Relaxed structures: Pm-3m YZn(110) on P21/m ZrTe3(001)

4 cells of YZn(110) on 3 of ZrTe3(001), with [001] along [1-10]; the film is strained by +2.0% and −3.2% in the plane and +0.4% along its normal. The learned potential PET-MAD placed the film on the substrate, for up to three pairs of terminations. DFT then relaxed up to 6 Å on each side of the interface, with the rest of the substrate held and the rest of the film rigid, and the same atoms of each slab alone.

The interface (36 Te, 20 Y, 20 Zn and 12 Zr atoms), relaxed in r2SCAN+rVV10:
88
Lattice="3.9717 5.9159 0 -7.9433 5.9159 0 0 0 43.2" pbc="T T F"
Te -2.98 3.787 6.908
Te 0.992 3.787 6.908
Te -6.947 6.913 6.859
Te -2.975 6.913 6.859
Te 0.996 6.913 6.859
Te -2.98 9.703 6.908
Zr -0.992 2.375 8.575
Zr -4.963 8.291 8.575
Zr -0.992 8.291 8.575
Te -4.964 5.337 9.72
Te -0.992 5.337 9.72
Te 2.979 5.337 9.72
Te -2.979 2.366 10.779
Te 0.993 2.366 10.779
Te -2.979 8.283 10.779
Zr -6.95 5.329 11.915
Zr -2.979 5.329 11.915
Zr 0.993 5.329 11.915
Te -4.965 3.914 13.581
Te -0.993 3.914 13.581
Te -4.965 9.83 13.581
Te -0.993 0.789 13.654
Te -4.965 6.705 13.654
Te -0.993 6.705 13.654
Te -2.979 2.373 16.956
Te 0.993 2.372 16.956
Te -2.979 5.163 17.029
Te 0.993 5.163 17.029
Te -2.979 8.288 16.956
Te -2.979 11.079 17.029
Zr -4.965 3.748 18.695
Zr -0.993 3.748 18.695
Zr -4.965 9.664 18.695
Te -0.981 0.803 19.849
Te -4.975 6.701 19.849
Te -0.993 6.71 19.84
Te -2.978 3.747 20.891
Te 1.004 3.75 20.899
Te -2.988 9.661 20.899
Zr -6.95 6.711 22.03
Zr -2.998 6.712 21.964
Zr 1.013 6.708 21.963
Te -1.003 5.218 23.692
Te -0.981 8.202 23.691
Te -1.004 2.269 23.778
Te -4.955 5.232 23.776
Te 2.965 5.265 23.762
Te -4.948 8.155 23.766
Y -6.948 6.711 25.792
Y -2.983 3.761 25.896
Y -0.989 6.712 26.354
Y -4.969 9.677 26.422
Zn 0.054 3.832 26.592
Zn 1.974 6.612 26.581
Zn -3.952 6.838 26.577
Zn -2.047 9.587 26.589
Zn -2.011 5.096 28.731
Zn -6.023 8.055 28.721
Zn 0.019 8.346 28.725
Zn -3.913 11.303 28.721
Y -1.003 2.276 28.823
Y -4.96 5.251 28.816
Y 0.992 5.244 28.929
Y -2.982 8.197 28.931
Y -2.982 3.762 31.371
Zn -0.003 3.762 31.371
Y -6.953 6.72 31.371
Zn -3.975 6.72 31.371
Y -0.996 6.72 31.371
Zn 1.983 6.72 31.371
Y -4.968 9.678 31.371
Zn -1.989 9.678 31.371
Y -0.994 2.279 33.858
Y -4.965 5.237 33.858
Y 0.992 5.237 33.858
Y -2.979 8.195 33.858
Zn -1.984 5.241 33.952
Zn -5.956 8.199 33.952
Zn 0.002 8.199 33.952
Zn -3.97 11.157 33.952
Zn 0.006 3.754 36.287
Zn -3.966 6.712 36.287
Zn 1.992 6.712 36.287
Zn -1.98 9.67 36.287
Y -2.974 3.757 36.407
Y -6.946 6.715 36.407
Y -0.988 6.715 36.407
Y -4.96 9.673 36.407

The strained slab of Pm-3m YZn(110) alone (20 Y and 20 Zn atoms), relaxed in r2SCAN+rVV10:
40
Lattice="3.9717 5.9159 0 -7.9433 5.9159 0 0 0 24" pbc="T T F"
Zn -0.025 3.729 7.04
Y -3.003 3.79 6.953
Y -6.934 6.711 6.954
Y -0.977 6.71 6.953
Zn -3.955 6.772 7.041
Zn 2.003 6.772 7.041
Zn -2.011 9.643 7.04
Y -4.989 9.706 6.954
Zn -1.992 5.251 9.419
Zn -5.963 8.21 9.409
Zn -0.006 8.21 9.408
Zn -3.977 11.167 9.421
Y -0.999 2.293 9.496
Y -4.971 5.251 9.48
Y 0.986 5.251 9.482
Y -2.985 8.208 9.496
Y -2.984 3.772 12
Zn -0.006 3.772 12
Y -6.956 6.73 12
Zn -3.977 6.73 12
Y -0.999 6.73 12
Zn 1.98 6.73 12
Y -4.97 9.688 12
Zn -1.992 9.688 12
Y -0.996 2.29 14.487
Y -4.968 5.248 14.487
Y 0.989 5.248 14.487
Y -2.982 8.206 14.487
Zn -1.987 5.251 14.581
Zn -5.958 8.209 14.581
Zn -0.001 8.209 14.581
Zn -3.973 11.167 14.581
Zn 0.003 3.765 16.916
Zn -3.968 6.723 16.916
Zn 1.989 6.723 16.916
Zn -1.982 9.681 16.916
Y -2.977 3.768 17.036
Y -6.948 6.726 17.036
Y -0.991 6.725 17.036
Y -4.963 9.684 17.036
